Relaxed surfaces of ScGe5Nb18S36 (P321)

Miller indices refer to the conventional cell with roughly a = 10.1 Å, c = 13.4 Å. A slab's termination, or an adsorbate's site, needn't be the most stable one. Unless it was free, the lattice is the bulk crystal's, which may come from another functional.

A (01-11) slab (20 Ge, 72 Nb, 144 S and 4 Sc atoms), relaxed in r2SCAN with the first 104 atoms held:
240
Lattice="16.8259 0 0 6.0369 19.2318 0 0 0 29.551" pbc="T T F"
S 13.849 0.918 11.935
Nb 16.155 1.962 11.88
S 14.905 4.121 11.942
Nb 17.132 5.186 11.906
S 15.892 7.32 11.917
Nb 18.145 8.384 11.869
S 16.868 10.534 11.935
Nb 19.174 11.578 11.88
S 17.924 13.737 11.942
Nb 20.151 14.801 11.906
S 18.911 16.936 11.917
Nb 21.163 18 11.869
S 5.475 0.04 12.342
S 6.488 3.239 12.337
S 7.481 6.45 12.333
S 8.493 9.656 12.342
S 9.506 12.855 12.337
S 10.499 16.066 12.333
Ge 6.022 8.673 12.517
Ge 9.04 18.289 12.517
S 1.568 1.27 12.695
S 2.579 4.479 12.676
S 3.571 7.695 12.676
S 4.586 10.886 12.695
S 5.598 14.094 12.676
S 6.59 17.311 12.676
S 11.002 3.584 13.049
S 14.02 13.2 13.049
S 10.017 0.398 13.071
Nb 8.707 2.549 13.135
Nb 9.719 5.731 13.107
S 11.969 6.784 13.075
Nb 10.733 8.963 13.135
S 13.035 10.014 13.071
Nb 11.725 12.164 13.135
Nb 12.737 15.346 13.107
S 14.988 16.4 13.075
Nb 13.751 18.579 13.135
Ge 13.597 2.908 13.914
Ge 16.616 12.524 13.914
Nb 1.346 3.125 14.341
Nb 2.358 6.303 14.333
S 17.905 8.459 14.342
Nb 4.365 12.741 14.341
Nb 5.376 15.919 14.333
S 20.924 18.075 14.342
S 15.922 2.072 14.373
S 16.91 5.273 14.363
Nb 3.313 9.523 14.356
S 18.94 11.688 14.373
S 19.929 14.889 14.363
Nb 6.332 19.139 14.356
S 7.496 1.176 14.775
S 8.494 4.374 14.767
S 9.508 7.565 14.777
S 10.515 10.792 14.775
S 11.513 13.99 14.767
S 12.526 17.181 14.777
S 3.576 2.407 15.121
S 4.585 5.601 15.129
S 5.577 8.799 15.119
S 6.595 12.023 15.121
S 7.603 15.217 15.129
S 8.595 18.415 15.119
S 12 1.533 15.533
Nb 11.779 6.866 15.541
S 14 7.957 15.523
S 15.018 11.149 15.533
Nb 14.798 16.482 15.541
S 17.018 17.572 15.523
Nb 9.736 0.491 15.555
Nb 10.723 3.678 15.563
S 13.004 4.716 15.555
Nb 12.755 10.107 15.555
Nb 13.741 13.293 15.563
S 16.022 14.332 15.555
Ge 16.385 7.315 15.983
Ge 19.404 16.931 15.983
Nb 2.352 1.031 16.762
S 1.063 3.209 16.825
Nb 3.367 4.225 16.761
S 2.075 6.386 16.848
Nb 4.355 7.414 16.789
S 3.11 9.565 16.821
Nb 5.37 10.647 16.762
S 4.081 12.825 16.825
Nb 6.385 13.841 16.761
S 5.094 16.002 16.848
Nb 7.373 17.03 16.789
S 6.129 19.181 16.821
S 9.498 2.307 17.22
S 10.522 5.513 17.22
S 11.513 8.711 17.201
S 12.517 11.923 17.22
S 13.541 15.129 17.22
S 14.532 18.327 17.201
Ge 9.071 7.716 17.38
Ge 12.089 17.332 17.38
S 4.586 0.319 17.554
S 5.582 3.523 17.56
S 6.603 6.726 17.563
S 7.604 9.935 17.554
S 8.601 13.139 17.56
S 9.622 16.342 17.563
S 4.285 2.311 6.745
S 9.246 18.168 6.71
S 6.979 13.544 6.949
S 15.149 2.293 7.824
S 17.232 8.688 7.793
S 18.176 11.881 7.795
S 20.247 18.336 7.763
S 16.388 5.372 7.869
S 19.499 14.962 7.923
S 7.856 4.539 8.065
S 9.071 7.734 8.068
S 9.994 10.928 8.117
S 10.872 14.293 8.069
Nb 4.722 0.299 8.225
S 7.025 1.21 8.234
S 12.06 17.42 8.201
Nb 5.722 3.202 8.331
Nb 8.773 13.004 8.32
Nb 9.827 16.574 8.288
Nb 6.898 6.796 8.473
Nb 7.856 9.791 8.514
Ge 10.191 3.979 8.906
Ge 13.152 13.605 8.909
Ge 6.183 13.963 9.149
S 16.988 15.853 9.244
S 13.895 6.256 9.296
Nb 16.182 7.252 9.347
Nb 19.271 16.909 9.322
Nb 14.113 0.867 9.438
Nb 15.131 4.034 9.428
Nb 17.126 10.463 9.438
Nb 18.186 13.576 9.404
S 14.747 9.451 9.546
S 17.765 19.072 9.553
S 12.742 3.033 9.713
S 5.378 5.285 9.737
S 15.77 12.637 9.7
S 8.445 15.055 9.798
S 4.478 2.026 9.989
S 6.342 8.577 9.951
S 7.431 11.758 9.96
S 9.517 18.238 9.951
S 16.327 0.149 10.203
S 17.346 3.306 10.216
Ge 2.695 4.427 10.231
S 18.397 6.586 10.208
S 19.346 9.768 10.204
S 20.393 12.959 10.258
S 21.401 16.173 10.251
S 9.032 2.469 10.593
Nb 7.674 4.64 10.642
S 9.976 5.68 10.608
Nb 8.715 7.837 10.588
Nb 9.724 11.035 10.647
S 12.016 12.065 10.575
S 13.001 15.28 10.618
Nb 6.751 1.396 10.696
S 10.971 8.873 10.659
Nb 10.689 14.246 10.658
Nb 11.784 17.437 10.668
S 14.016 18.474 10.682
Ge 16.57 17.323 11.027
Ge 13.551 7.752 11.067
Sc 11.467 1.634 11.293
Sc 14.488 11.262 11.276
S 14.067 2.636 17.82
S 15.038 5.845 17.838
S 16.042 9.094 17.887
S 17.059 12.25 17.946
S 18.039 15.451 17.889
S 19.087 18.695 17.916
Nb 11.818 1.607 18.004
Nb 12.788 4.818 18.005
Nb 13.757 8.012 17.996
Nb 14.808 11.222 18.011
Nb 15.796 14.414 18.011
Nb 16.79 17.627 17.99
Ge 16.757 1.606 18.509
Sc 20.418 14.69 18.526
Sc 17.409 5.088 18.609
Ge 19.117 11.205 19.05
S 5.143 10.708 19.245
S 2.153 1.074 19.297
Nb 4.394 2.159 19.254
S 3.035 4.324 19.308
Nb 5.411 5.347 19.259
S 4.121 7.534 19.284
Nb 6.401 8.577 19.31
Nb 7.397 11.745 19.264
S 6.06 13.927 19.3
Nb 8.424 14.954 19.254
S 7.128 17.138 19.285
Nb 9.415 18.153 19.304
Ge 9.395 2.346 19.614
Ge 12.345 11.967 19.589
S 15.578 16.25 19.648
S 10.542 0.195 19.702
S 12.564 6.633 19.673
S 13.55 9.816 19.705
S 14.514 13.109 19.696
S 11.644 3.482 19.77
S 6.715 1.403 19.894
S 7.725 4.643 19.941
S 9.729 11.009 19.91
S 17.195 7.024 20.026
S 8.746 7.825 19.987
S 10.732 14.243 19.956
S 11.763 17.435 19.977
S 20.135 16.561 20.135
Nb 13.865 2.699 20.151
Nb 14.836 6.069 20.278
Nb 15.782 9.073 20.288
S 19.186 13.341 20.283
Nb 18.791 18.634 20.347
Nb 16.723 12.517 20.417
Nb 17.789 15.559 20.394
S 15.979 3.892 20.459
Ge 2.957 6.252 20.929
S 17.742 10.351 20.942
Ge 5.973 15.823 20.93
Nb 5.231 0.145 21.37
Nb 6.231 3.276 21.351
Nb 7.272 6.554 21.403
Nb 8.228 9.769 21.372
Nb 9.224 12.875 21.362
Nb 10.296 16.172 21.405
S 14.17 0.862 21.591
S 4.079 2.231 21.776
S 5.173 5.431 21.812
S 6.113 8.65 21.842
S 7.068 11.845 21.793
S 8.188 15.045 21.806
S 9.143 18.269 21.83
S 14.806 7.72 22.013
S 17.69 17.374 22.012
S 16.681 14.115 22.098

A (20-21) slab (15 Ge, 54 Nb, 108 S and 3 Sc atoms), relaxed in r2SCAN with the first 67 atoms held:
180
Lattice="10.0785 0 0 5.0393 28.3253 0 0 0 27.2391" pbc="T T F"
Ge 8.271 5.444 11.486
S 3.334 3.483 11.626
S 10.061 3.485 11.645
Nb 3.352 15.998 11.619
Nb 6.74 16.02 11.602
Nb 10.079 15.99 11.61
S 6.723 3.472 11.662
S 3.362 10.502 11.865
S 6.723 10.499 11.875
S 10.084 10.492 11.862
Ge 5.039 26.514 11.96
S 11.75 14.248 12.067
S 5.053 14.25 12.073
S 8.401 14.251 12.058
Nb 1.684 8.733 12.29
Nb 5.039 8.699 12.307
Nb 8.408 8.741 12.316
S 8.403 21.211 12.303
S 11.738 21.219 12.278
S 5.061 21.253 12.314
Ge 3.616 19.227 12.658
Sc 10.079 19.227 12.658
Nb 3.369 1.388 13.001
Nb 6.723 1.396 13.027
Nb 10.079 1.429 13.01
S 5.061 17.2 13.003
S 8.403 17.243 13.014
S 11.738 17.235 13.039
S 5.053 24.203 13.244
S 11.75 24.206 13.249
S 8.401 24.202 13.259
Ge 5.039 11.94 13.356
S 6.723 27.955 13.441
S 10.084 27.961 13.455
S 13.44 27.951 13.452
S 5.022 6.643 13.672
S 8.373 6.645 13.69
S 1.684 6.656 13.655
Nb 6.74 22.434 13.715
Nb 10.079 22.463 13.707
Nb 13.43 22.456 13.698
Ge 3.231 4.684 13.831
S 1.682 2.597 14.388
S 5.055 2.621 14.431
S 8.413 2.588 14.417
Nb 8.398 15.106 14.372
Nb 11.733 15.121 14.377
Nb 5.039 15.157 14.398
S 5.033 9.604 14.639
S 8.398 9.586 14.648
S 11.746 9.593 14.626
S 10.072 13.343 14.829
S 3.358 13.36 14.82
S 6.707 13.353 14.842
S 10.094 20.325 15.038
Nb 3.358 7.84 15.097
Nb 6.694 7.825 15.092
Nb 10.079 7.789 15.07
S 6.722 20.349 15.08
S 13.453 20.358 15.052
Ge 8.271 18.262 15.637
Nb 1.7 0.512 15.754
Nb 5.039 0.483 15.762
Nb 8.391 0.491 15.77
S 3.334 16.301 15.778
S 6.723 16.29 15.813
S 10.061 16.303 15.796
S 5.037 23.492 6.658
S 6.802 17.351 7.025
S 10.039 17.583 7.11
S 8.285 25.145 7.126
S 3.363 17.42 7.214
S 11.872 25.192 7.16
Ge 8.302 19.159 7.339
Nb 6.706 3.136 7.724
Nb 10.1 3.128 7.743
S 1.688 1.381 7.819
S 5.033 1.408 7.81
S 8.405 1.374 7.796
Nb 3.354 3.169 7.779
S 4.993 8.937 7.988
S 1.646 8.362 8.052
Ge 4.984 13.58 8.098
S 8.426 8.372 8.161
Ge 3.677 7.083 8.444
Nb 6.567 24.031 8.359
Nb 13.591 24.04 8.36
Nb 10.076 24.345 8.388
Sc 10.007 6.621 8.659
S 8.383 4.524 8.799
S 1.668 4.599 8.823
Nb 5.087 16.908 8.842
S 5.078 4.497 8.898
Nb 8.396 16.84 8.871
Nb 11.704 16.921 8.861
S 11.724 11.436 9.029
S 8.404 11.416 9.088
S 6.694 15.029 9.303
S 3.368 15.074 9.325
S 10.124 15.109 9.287
Ge 10.072 27.736 9.326
S 5.054 11.663 9.397
S 10.075 22.211 9.425
S 6.765 22.028 9.535
S 13.387 22.037 9.53
Nb 10.069 9.721 9.566
Nb 3.297 9.835 9.554
Nb 6.792 9.754 9.575
Nb 1.643 2.35 10.163
Nb 8.403 2.31 10.151
Nb 5.054 2.363 10.186
S 3.376 18.096 10.245
S 6.712 18.103 10.224
S 10.062 18.175 10.287
S 6.691 25.121 10.473
S 13.465 25.125 10.48
S 10.068 25.155 10.594
S 3.34 0.541 10.655
S 6.724 0.519 10.68
S 10.082 0.547 10.658
S 3.394 7.583 10.838
S 10.096 7.541 10.923
S 6.708 7.574 10.868
Nb 5.032 23.268 10.926
Nb 8.403 23.313 10.946
Nb 11.749 23.328 10.935
S 6.719 23.337 16.035
S 10.087 23.325 16.005
S 13.456 23.32 16.002
S 5.032 27.024 16.084
S 8.435 26.971 16.087
Ge 10.082 11.364 16.233
S 11.764 26.991 16.302
S 10.149 5.582 16.373
S 6.7 5.701 16.429
S 3.274 5.669 16.456
Nb 5.043 21.509 16.509
Nb 8.412 21.57 16.536
Nb 11.768 21.56 16.484
Sc 5.035 3.668 16.839
S 10.122 1.709 17.147
S 3.344 1.727 17.246
S 6.731 1.747 17.237
Nb 3.389 14.122 17.166
Nb 6.713 14.19 17.165
Nb 10.04 14.264 17.209
S 3.31 8.708 17.384
S 10.113 8.761 17.357
S 6.657 8.59 17.542
Ge 5.239 24.714 17.471
S 8.472 12.417 17.625
S 5.076 12.465 17.603
Nb 8.503 6.988 17.688
S 11.662 12.441 17.676
Nb 4.917 6.872 17.793
Nb 1.541 6.97 17.847
S 11.756 19.414 17.809
S 5.061 19.406 17.887
S 8.4 19.411 17.906
Ge 3.344 16.945 18.147
Ge 9.032 4.405 18.24
Nb 8.292 27.852 18.232
Nb 5.152 27.968 18.26
Nb 11.723 28.03 18.416
S 4.97 15.337 18.625
S 8.347 15.325 18.559
S 11.842 15.271 18.668
S 11.76 22.604 18.821
Nb 10.128 20.833 18.903
Nb 13.398 20.806 18.902
S 5.055 22.535 18.862
S 8.416 22.574 18.868
Nb 6.74 20.803 18.962
S 6.678 26.229 19.006
S 5.313 4.686 19.123
S 9.994 6.075 19.55
S 3.242 6.962 19.758
Ge 3.136 4.676 19.894
S 9.96 27.713 19.922
S 13.528 27.928 19.917
